Relaxed structures from a DFT study of a free-standing 0.63 nm thick (110) film of RhAl (Pm-3m); 3 atomic layers, with 8 N atoms/nm² adsorbed in an ordered layer on the top face

They can include metastable forms, forms that only their symmetry keeps from distorting, and reference structures, such as a clean host or a free molecule. Many lattices were held, and may come from another functional.

A film (3 Al, 1 N and 3 Rh atoms), relaxed in PBEsol:
7
Lattice="2.9774 0 0 0 4.2107 0 0 0 19.2" pbc="T T F"
Al 1.497 2.11 7.313
Rh 0.007 0.004 7.538
Al 1.496 4.209 9.506
Rh 0.007 2.104 9.592
Al 1.493 2.109 11.584
Rh 0.002 0.002 11.908
N 2.976 0.038 13.62

A film (3 Al, 1 N and 3 Rh atoms), relaxed in PBEsol:
7
Lattice="2.9774 0 0 0 4.2107 0 0 0 19.2" pbc="T T F"
Al 1.493 1.879 7.503
Rh 0.004 3.968 7.632
Al 1.493 4.023 9.59
Rh 0.005 1.925 9.749
Rh 0.005 4.113 11.766
Al 1.494 1.831 11.874
N 1.494 3.363 12.87

A film (3 Al, 1 N and 3 Rh atoms), relaxed in PBEsol:
7
Lattice="2.9774 0 0 0 4.2107 0 0 0 19.2" pbc="T T F"
Al 1.524 1.955 7.524
Rh 0.035 4.059 7.583
Rh 0.035 1.989 9.646
Al 1.524 4.065 9.578
Rh 0.035 0.019 11.561
Al 1.524 2.236 12.055
N 0.035 1.516 12.816

A film (3 Al, 1 N and 3 Rh atoms, net moment 0.4 μB), relaxed in r2SCAN:
7
Lattice="2.9774 0 0 0 4.2107 0 0 0 19.2" pbc="T T F"
Al 1.524 1.954 7.539
Rh 0.035 4.059 7.568
Rh 0.035 1.986 9.645
Al 1.524 4.06 9.576
Rh 0.035 0.011 11.559
Al 1.524 2.223 12.053
N 0.035 1.548 12.823

A film (3 Al, 1 N and 3 Rh atoms), relaxed in r2SCAN:
7
Lattice="2.9774 0 0 0 4.2107 0 0 0 19.2" pbc="T T F"
Al 1.493 2.05 7.43
Rh 0.004 4.172 7.544
Al 1.493 4.108 9.51
Rh 0.004 1.995 9.667
Rh 0.004 4.01 11.709
Al 1.493 2.078 11.779
N 1.493 0.584 12.807
